Relaxed structures: Zr6CoIn2

In Zr6CoIn2, one Zr atom in 18 (13-fold site) was replaced by Sc, Hf or Ta. All runs used one cell of 27 atoms, in which the atoms and the lattice relaxed.

Zr6CoIn2 (P-62m), relaxed in r2SCAN+SOC:
{"group": "P-62m", "cell": {"a": 8.094, "c": 3.412}, "sites": [["Co", "1a", 0, 0, 0], ["In", "2d", "1/3", "2/3", 0.5], ["Zr", "3f", 0, 0.6087, 0], ["Zr", "3g", 0, 0.2399, 0.5]]}

Zr6CoIn2 (P-62m), relaxed in HSE06:
{"group": "P-62m", "cell": {"a": 8.103, "c": 3.395}, "sites": [["Co", "1a", 0, 0, 0], ["In", "2d", "1/3", "2/3", 0.5], ["Zr", "3f", 0, 0.3918, 0], ["Zr", "3g", 0, 0.7625, 0.5]]}

Sc substituting for Zr (13-fold site) in Zr6CoIn2 (P-62m), 1 in 18, relaxed in r2SCAN:
{"group": "Amm2", "cell": {"a": 10.231, "b": 14.052, "c": 8.096}, "sites": [["Co", "2a", 0, 0, 0.0073], ["Co", "4c", 0.3331, 0, 0.9988], ["In", "4e", 0.5, 0.1695, 0.5003], ["In", "8f", 0.165, 0.1651, 0.4987], ["Sc", "2a", 0, 0, 0.3866], ["Zr", "2b", 0.5, 0, 0.7583], ["Zr", "4c", 0.1678, 0, 0.7633], ["Zr", "4c", 0.3413, 0, 0.3938], ["Zr", "4d", 0, 0.1947, 0.8057], ["Zr", "4e", 0.5, 0.1195, 0.1195], ["Zr", "8f", 0.1669, 0.1209, 0.1189], ["Zr", "8f", 0.3293, 0.1953, 0.8037]]}

Sc substituting for Zr (13-fold site) in Zr6CoIn2 (P-62m), 1 in 18, relaxed in PBEsol:
{"group": "Amm2", "cell": {"a": 10.049, "b": 13.912, "c": 8.025}, "sites": [["Co", "2a", 0, 0, 0.0051], ["Co", "4c", 0.3329, 0, 0.9996], ["In", "4e", 0.5, 0.1689, 0.5001], ["In", "8f", 0.1653, 0.1652, 0.499], ["Sc", "2a", 0, 0, 0.3854], ["Zr", "2b", 0.5, 0, 0.7569], ["Zr", "4c", 0.1669, 0, 0.7608], ["Zr", "4c", 0.3395, 0, 0.3905], ["Zr", "4d", 0, 0.1939, 0.8062], ["Zr", "4e", 0.5, 0.1208, 0.1205], ["Zr", "8f", 0.1665, 0.1221, 0.1203], ["Zr", "8f", 0.3305, 0.1941, 0.805]]}

Sc substituting for Zr (13-fold site) in Zr6CoIn2 (P-62m), 1 in 18, relaxed in r2SCAN+SOC:
{"group": "Amm2", "cell": {"a": 10.232, "b": 14.047, "c": 8.092}, "sites": [["Co", "2a", 0, 0, 0.0073], ["Co", "4c", 0.3331, 0, 0.9988], ["In", "4e", 0.5, 0.1695, 0.5003], ["In", "8f", 0.1649, 0.165, 0.4987], ["Sc", "2a", 0, 0, 0.3865], ["Zr", "2b", 0.5, 0, 0.7583], ["Zr", "4c", 0.1679, 0, 0.7633], ["Zr", "4c", 0.3414, 0, 0.3938], ["Zr", "4d", 0, 0.1947, 0.8056], ["Zr", "4e", 0.5, 0.1196, 0.1195], ["Zr", "8f", 0.1669, 0.121, 0.1189], ["Zr", "8f", 0.3292, 0.1954, 0.8036]]}

Sc substituting for Zr (13-fold site) in Zr6CoIn2 (P-62m), 1 in 18, relaxed in HSE06:
{"group": "Amm2", "cell": {"a": 10.212, "b": 14.064, "c": 8.092}, "sites": [["Co", "2a", 0, 0, 0.015], ["Co", "4c", 0.3331, 0, 0.9971], ["In", "4e", 0.5, 0.1712, 0.5005], ["In", "8f", 0.1628, 0.1648, 0.4984], ["Sc", "2a", 0, 0, 0.3833], ["Zr", "2b", 0.5, 0, 0.7581], ["Zr", "4c", 0.1722, 0, 0.7655], ["Zr", "4c", 0.3447, 0, 0.3969], ["Zr", "4d", 0, 0.1931, 0.8078], ["Zr", "4e", 0.5, 0.118, 0.1183], ["Zr", "8f", 0.1691, 0.1196, 0.1173], ["Zr", "8f", 0.3246, 0.1964, 0.8022]]}

Hf substituting for Zr (13-fold site) in Zr6CoIn2 (P-62m), 1 in 18, relaxed in r2SCAN:
{"group": "Amm2", "cell": {"a": 10.22, "b": 14.024, "c": 8.088}, "sites": [["Co", "2a", 0, 0, 0.0036], ["Co", "4c", 0.3331, 0, 0.9997], ["Hf", "2a", 0, 0, 0.3866], ["In", "4e", 0.5, 0.1667, 0.4996], ["In", "8f", 0.1653, 0.1662, 0.4999], ["Zr", "2b", 0.5, 0, 0.7601], ["Zr", "4c", 0.1658, 0, 0.7603], ["Zr", "4c", 0.3319, 0, 0.3917], ["Zr", "4d", 0, 0.1953, 0.8052], ["Zr", "4e", 0.5, 0.1199, 0.1198], ["Zr", "8f", 0.1669, 0.1203, 0.1204], ["Zr", "8f", 0.3325, 0.1957, 0.804]]}

Hf substituting for Zr (13-fold site) in Zr6CoIn2 (P-62m), 1 in 18, relaxed in PBEsol:
{"group": "Amm2", "cell": {"a": 10.048, "b": 13.894, "c": 8.016}, "sites": [["Co", "2a", 0, 0, 0.0031], ["Co", "4c", 0.3331, 0, 0.9997], ["Hf", "2a", 0, 0, 0.3854], ["In", "4e", 0.5, 0.1666, 0.4995], ["In", "8f", 0.1654, 0.1664, 0.4999], ["Zr", "2b", 0.5, 0, 0.758], ["Zr", "4c", 0.1657, 0, 0.758], ["Zr", "4c", 0.3317, 0, 0.3897], ["Zr", "4d", 0, 0.1942, 0.8062], ["Zr", "4e", 0.5, 0.121, 0.1208], ["Zr", "8f", 0.1669, 0.1214, 0.1215], ["Zr", "8f", 0.3328, 0.1947, 0.8049]]}

Hf substituting for Zr (13-fold site) in Zr6CoIn2 (P-62m), 1 in 18, relaxed in r2SCAN+SOC:
{"group": "Amm2", "cell": {"a": 10.221, "b": 14.019, "c": 8.086}, "sites": [["Co", "2a", 0, 0, 0.0037], ["Co", "4c", 0.3331, 0, 0.9997], ["Hf", "2a", 0, 0, 0.3865], ["In", "4e", 0.5, 0.1667, 0.4996], ["In", "8f", 0.1652, 0.1661, 0.4999], ["Zr", "2b", 0.5, 0, 0.76], ["Zr", "4c", 0.1658, 0, 0.7603], ["Zr", "4c", 0.3319, 0, 0.3918], ["Zr", "4d", 0, 0.1954, 0.8052], ["Zr", "4e", 0.5, 0.12, 0.1198], ["Zr", "8f", 0.1669, 0.1204, 0.1205], ["Zr", "8f", 0.3325, 0.1957, 0.8039]]}

Hf substituting for Zr (13-fold site) in Zr6CoIn2 (P-62m), 1 in 18, relaxed in HSE06:
{"group": "Amm2", "cell": {"a": 10.175, "b": 14.038, "c": 8.096}, "sites": [["Co", "2a", 0, 0, 0.0046], ["Co", "4c", 0.333, 0, 0.9993], ["Hf", "2a", 0, 0, 0.3865], ["In", "4e", 0.5, 0.1671, 0.4996], ["In", "8f", 0.1654, 0.1662, 0.4999], ["Zr", "2b", 0.5, 0, 0.762], ["Zr", "4c", 0.1661, 0, 0.7628], ["Zr", "4c", 0.3331, 0, 0.3926], ["Zr", "4d", 0, 0.1955, 0.8053], ["Zr", "4e", 0.5, 0.1186, 0.1186], ["Zr", "8f", 0.1675, 0.1192, 0.1191], ["Zr", "8f", 0.3319, 0.1959, 0.8036]]}

Ta substituting for Zr (13-fold site) in Zr6CoIn2 (P-62m), 1 in 18, relaxed in r2SCAN:
{"group": "Amm2", "cell": {"a": 10.174, "b": 13.967, "c": 8.088}, "sites": [["Co", "2a", 0, 0, 0.9968], ["Co", "4c", 0.3323, 0, 0.0006], ["In", "4e", 0.5, 0.1659, 0.4999], ["In", "8f", 0.1614, 0.1649, 0.4997], ["Ta", "2a", 0, 0, 0.3787], ["Zr", "2b", 0.5, 0, 0.761], ["Zr", "4c", "1/6", 0, 0.7591], ["Zr", "4c", 0.3272, 0, 0.3919], ["Zr", "4d", 0, 0.1949, 0.8064], ["Zr", "4e", 0.5, 0.1201, 0.1208], ["Zr", "8f", 0.1655, 0.12, 0.1231], ["Zr", "8f", 0.3315, 0.1966, 0.8037]]}

Ta substituting for Zr (13-fold site) in Zr6CoIn2 (P-62m), 1 in 18, relaxed in PBEsol:
{"group": "Amm2", "cell": {"a": 10.016, "b": 13.832, "c": 8.016}, "sites": [["Co", "2a", 0, 0, 0.9994], ["Co", "4c", 0.3327, 0, 0], ["In", "4e", 0.5, 0.1659, 0.5], ["In", "8f", 0.1612, 0.1646, 0.4999], ["Ta", "2a", 0, 0, 0.3755], ["Zr", "2b", 0.5, 0, 0.7587], ["Zr", "4c", 0.1661, 0, 0.758], ["Zr", "4c", 0.3279, 0, 0.3899], ["Zr", "4d", 0, 0.1937, 0.8079], ["Zr", "4e", 0.5, 0.1212, 0.1216], ["Zr", "8f", 0.1659, 0.1212, 0.1238], ["Zr", "8f", 0.3313, 0.196, 0.8043]]}

Ta substituting for Zr (13-fold site) in Zr6CoIn2 (P-62m), 1 in 18, relaxed in r2SCAN+SOC:
{"group": "Amm2", "cell": {"a": 10.174, "b": 13.964, "c": 8.086}, "sites": [["Co", "2a", 0, 0, 0.9969], ["Co", "4c", 0.3322, 0, 0.0006], ["In", "4e", 0.5, 0.1659, 0.4999], ["In", "8f", 0.1614, 0.1649, 0.4997], ["Ta", "2a", 0, 0, 0.379], ["Zr", "2b", 0.5, 0, 0.7609], ["Zr", "4c", 0.1666, 0, 0.759], ["Zr", "4c", 0.3273, 0, 0.392], ["Zr", "4d", 0, 0.1949, 0.8064], ["Zr", "4e", 0.5, 0.1201, 0.1207], ["Zr", "8f", 0.1655, 0.12, 0.1231], ["Zr", "8f", 0.3315, 0.1966, 0.8037]]}

Ta substituting for Zr (13-fold site) in Zr6CoIn2 (P-62m), 1 in 18, relaxed in HSE06:
{"group": "Amm2", "cell": {"a": 10.125, "b": 13.977, "c": 8.094}, "sites": [["Co", "2a", 0, 0, 0.994], ["Co", "4c", 0.3314, 0, 0.0024], ["In", "4e", 0.5, 0.1652, 0.4999], ["In", "8f", 0.1607, 0.1655, 0.4997], ["Ta", "2a", 0, 0, 0.3773], ["Zr", "2b", 0.5, 0, 0.7657], ["Zr", "4c", 0.1686, 0, 0.7613], ["Zr", "4c", 0.3227, 0, 0.3932], ["Zr", "4d", 0, 0.1951, 0.8058], ["Zr", "4e", 0.5, 0.1192, 0.1199], ["Zr", "8f", 0.1661, 0.1192, 0.1216], ["Zr", "8f", 0.3317, 0.1971, 0.8033]]}
